Relaxed structures: Fm-3m NbC(100) on Cmcm NiB(010)

8 cells of NbC(100) on 9 of NiB(010), with [010] along [100]; the film is strained by −0.8% and −2.5% in the plane and +0.6% along its normal. The learned potential PET-MAD placed the film on the substrate, for up to three pairs of terminations. DFT then relaxed up to 6 Å on each side of the interface, with the rest of the substrate held and the rest of the film rigid, and the same atoms of each slab alone.

The interface (54 B, 48 C, 48 Nb and 54 Ni atoms), relaxed in r2SCAN+rVV10:
204
Lattice="8.7238 0 0 0 8.877 0 0 0 35.84" pbc="T T F"
Ni 0.002 0.741 6.517
Ni 2.91 0.741 6.517
Ni 5.818 0.741 6.517
Ni 0.002 3.7 6.517
Ni 2.91 3.7 6.517
Ni 5.818 3.7 6.517
Ni 0.002 6.659 6.517
Ni 2.91 6.659 6.517
Ni 5.818 6.659 6.517
B 1.454 2.22 6.927
B 4.362 2.22 6.927
B 7.27 2.22 6.927
B 1.454 5.179 6.927
B 4.362 5.179 6.927
B 7.27 5.179 6.927
B 1.454 8.138 6.927
B 4.362 8.138 6.927
B 7.27 8.138 6.927
B 1.455 0.741 7.956
B 4.363 0.741 7.956
B 7.271 0.741 7.956
B 1.455 3.7 7.956
B 4.363 3.7 7.956
B 7.271 3.7 7.956
B 1.455 6.659 7.956
B 4.363 6.659 7.956
B 7.271 6.659 7.956
Ni 2.906 2.22 8.564
Ni 5.814 2.22 8.564
Ni 8.722 2.22 8.564
Ni 2.906 5.179 8.564
Ni 5.814 5.179 8.564
Ni 8.722 5.179 8.564
Ni 2.906 8.138 8.564
Ni 5.814 8.138 8.564
Ni 8.722 8.138 8.564
Ni 1.452 0.74 10.052
Ni 4.359 0.74 10.052
Ni 7.268 0.74 10.052
Ni 1.452 3.699 10.052
Ni 4.359 3.699 10.052
Ni 7.268 3.699 10.052
Ni 1.452 6.658 10.052
Ni 4.359 6.658 10.052
Ni 7.268 6.658 10.052
B 0 2.219 10.614
B 2.908 2.219 10.614
B 5.816 2.219 10.614
B 0 5.178 10.614
B 2.908 5.178 10.614
B 5.816 5.178 10.614
B 0 8.137 10.614
B 2.908 8.137 10.614
B 5.816 8.137 10.614
B 2.91 0.739 11.627
B 5.811 0.738 11.628
B 8.722 0.74 11.629
B 2.908 3.698 11.616
B 5.814 3.698 11.617
B 8.722 3.696 11.611
B 2.913 6.661 11.642
B 5.809 6.661 11.643
B 8.723 6.656 11.587
Ni 1.46 2.211 12.193
Ni 4.362 2.205 12.199
Ni 7.262 2.209 12.195
Ni 1.459 5.181 12.199
Ni 4.362 5.185 12.193
Ni 7.264 5.182 12.201
Ni 1.472 8.136 12.194
Ni 7.252 8.135 12.196
Ni 4.362 8.164 12.187
Ni 0.002 6.68 13.619
Ni -0.001 0.679 13.687
Ni 2.907 0.718 13.711
Ni 5.812 0.717 13.715
Ni 2.915 3.694 13.668
Ni 5.809 3.692 13.669
Ni 8.723 3.704 13.66
Ni 2.93 6.711 13.7
Ni 5.792 6.712 13.703
B 1.528 2.17 14.274
B 4.359 2.236 14.3
B 7.195 2.169 14.277
B 1.372 5.185 14.289
B 4.361 5.2 14.272
B 7.354 5.189 14.297
B 1.423 8.091 14.311
B 7.302 8.087 14.316
B 4.366 8.155 14.597
B 1.474 3.656 15.235
B 7.252 3.656 15.237
B 1.6 0.688 15.345
B 7.12 0.684 15.348
B 4.355 0.795 15.265
B 4.36 3.714 15.258
B 0.928 6.597 15.435
B 4.367 6.644 15.366
B 7.831 6.599 15.444
Ni 0.001 2.176 15.598
Ni 2.836 5.17 15.655
Ni 5.883 5.161 15.656
Ni 2.91 2.215 15.905
Ni 5.81 2.214 15.903
Ni 6.218 7.641 16.013
Ni 2.531 7.668 15.998
Ni 0.001 8.559 16.044
Ni 0.003 4.806 16.082
C 0.002 0.272 18.025
C 2.204 2.495 17.96
C 6.522 2.494 17.959
Nb 4.363 6.885 17.961
C 2.192 6.954 17.959
C 6.535 6.953 17.966
Nb 2.19 0.339 18.091
Nb 6.536 0.34 18.089
C 0.002 4.705 18.068
C 4.363 4.71 18.117
Nb 0.002 6.892 18.137
C 4.364 0.272 18.161
Nb 0.002 2.519 18.218
Nb 4.363 2.506 18.21
Nb 2.185 4.662 18.189
Nb 6.542 4.66 18.189
Nb 4.363 0.236 20.34
Nb 0.001 0.261 20.341
C 2.18 0.275 20.292
C 6.546 0.275 20.291
C 0.001 2.495 20.329
C 2.184 4.718 20.326
C 6.543 4.718 20.326
C 0.001 6.94 20.295
Nb 2.193 6.949 20.308
C 4.363 6.933 20.274
Nb 6.534 6.95 20.305
Nb 2.186 2.485 20.371
C 4.363 2.496 20.35
Nb 6.54 2.486 20.371
Nb 0.001 4.727 20.357
Nb 4.363 4.758 20.376
Nb 0.001 2.483 22.544
Nb 2.178 4.716 22.545
Nb 6.549 4.717 22.545
Nb 0.002 6.946 22.522
C 0.001 0.272 22.601
Nb 2.186 0.276 22.56
C 4.363 0.273 22.626
Nb 6.541 0.276 22.561
C 2.184 2.495 22.607
Nb 4.363 2.503 22.567
C 6.543 2.495 22.607
C 0.001 4.719 22.603
C 4.363 4.717 22.628
C 2.184 6.936 22.593
Nb 4.363 6.929 22.581
C 6.544 6.936 22.593
Nb 0.002 0.276 24.866
C 2.183 0.276 24.866
Nb 4.364 0.276 24.866
C 6.545 0.276 24.866
C 0.002 2.495 24.866
Nb 2.183 2.495 24.866
C 4.364 2.495 24.866
Nb 6.545 2.495 24.866
Nb 0.002 4.715 24.866
C 2.183 4.715 24.866
Nb 4.364 4.715 24.866
C 6.545 4.715 24.866
C 0.002 6.934 24.866
Nb 2.183 6.934 24.866
C 4.364 6.934 24.866
Nb 6.545 6.934 24.866
C -0.001 0.277 27.126
Nb 2.18 0.276 27.068
C 4.361 0.277 27.126
Nb 6.542 0.276 27.068
Nb -0.001 2.496 27.068
C 2.18 2.496 27.126
Nb 4.361 2.496 27.068
C 6.542 2.496 27.126
C -0.001 4.715 27.126
Nb 2.18 4.715 27.068
C 4.361 4.715 27.126
Nb 6.542 4.715 27.068
Nb -0.001 6.934 27.068
C 2.18 6.934 27.126
Nb 4.361 6.934 27.068
C 6.542 6.934 27.126
Nb 0.001 0.279 29.208
Nb 4.362 0.279 29.208
Nb 2.182 2.498 29.208
Nb 6.543 2.498 29.208
Nb 0.001 4.717 29.208
Nb 4.362 4.717 29.208
Nb 2.182 6.936 29.208
Nb 6.543 6.936 29.208
C 2.183 0.277 29.439
C 6.544 0.277 29.439
C 0.002 2.496 29.439
C 4.363 2.496 29.439
C 2.183 4.715 29.439
C 6.544 4.715 29.439
C 0.002 6.935 29.439
C 4.363 6.935 29.439

The strained slab of Fm-3m NbC(100) alone (48 C and 48 Nb atoms), relaxed in r2SCAN+rVV10:
96
Lattice="8.7238 0 0 0 8.877 0 0 0 25.6" pbc="T T F"
C 0.002 0.164 7.101
C 4.364 0.164 7.101
C 2.183 2.383 7.101
C 6.545 2.383 7.101
C 0.002 4.602 7.101
C 4.364 4.602 7.101
C 2.183 6.821 7.101
C 6.545 6.821 7.101
Nb 2.183 0.164 7.297
Nb 6.545 0.164 7.297
Nb 0.002 2.383 7.297
Nb 4.364 2.383 7.297
Nb 2.183 4.602 7.297
Nb 6.545 4.602 7.297
Nb 0.002 6.822 7.297
Nb 4.364 6.822 7.297
Nb 0.002 0.164 9.45
C 2.183 0.164 9.384
Nb 4.364 0.164 9.45
C 6.545 0.164 9.384
C 0.002 2.383 9.384
Nb 2.183 2.383 9.45
C 4.364 2.383 9.384
Nb 6.545 2.383 9.45
Nb 0.002 4.602 9.45
C 2.183 4.602 9.384
Nb 4.364 4.602 9.45
C 6.545 4.602 9.384
C 0.002 6.821 9.384
Nb 2.183 6.821 9.45
C 4.364 6.821 9.384
Nb 6.545 6.821 9.45
Nb 2.183 0.164 11.626
Nb 6.545 0.164 11.626
Nb 0.002 2.383 11.626
Nb 4.364 2.383 11.626
Nb 2.183 4.602 11.626
Nb 6.545 4.602 11.626
Nb 0.002 6.821 11.626
Nb 4.364 6.821 11.626
C 0.002 0.163 11.691
C 4.364 0.163 11.691
C 2.183 2.382 11.691
C 6.545 2.382 11.691
C 0.002 4.602 11.691
C 4.364 4.602 11.691
C 2.183 6.821 11.691
C 6.545 6.821 11.691
Nb 0.002 0.163 13.938
C 2.183 0.163 13.938
Nb 4.364 0.163 13.938
C 6.545 0.163 13.938
C 0.002 2.383 13.938
Nb 2.183 2.383 13.938
C 4.364 2.383 13.938
Nb 6.545 2.383 13.938
Nb 0.002 4.602 13.938
C 2.183 4.602 13.938
Nb 4.364 4.602 13.938
C 6.545 4.602 13.938
C 0.002 6.821 13.938
Nb 2.183 6.821 13.938
C 4.364 6.821 13.938
Nb 6.545 6.821 13.938
Nb 2.181 0.164 16.139
Nb 6.543 0.164 16.139
Nb 0 2.383 16.139
Nb 4.362 2.383 16.139
Nb 2.181 4.602 16.139
Nb 6.543 4.602 16.139
Nb 0 6.821 16.139
Nb 4.362 6.821 16.139
C 0 0.164 16.197
C 4.362 0.164 16.197
C 2.181 2.383 16.197
C 6.543 2.383 16.197
C 0 4.602 16.197
C 4.362 4.602 16.197
C 2.181 6.822 16.197
C 6.543 6.822 16.197
Nb 0.001 0.166 18.279
Nb 4.363 0.166 18.279
Nb 2.182 2.385 18.279
Nb 6.544 2.385 18.279
Nb 0.001 4.604 18.279
Nb 4.363 4.604 18.279
Nb 2.182 6.823 18.279
Nb 6.544 6.823 18.279
C 2.183 0.164 18.51
C 6.545 0.164 18.51
C 0.002 2.383 18.51
C 4.364 2.383 18.51
C 2.183 4.603 18.51
C 6.545 4.603 18.51
C 0.002 6.822 18.51
C 4.364 6.822 18.51
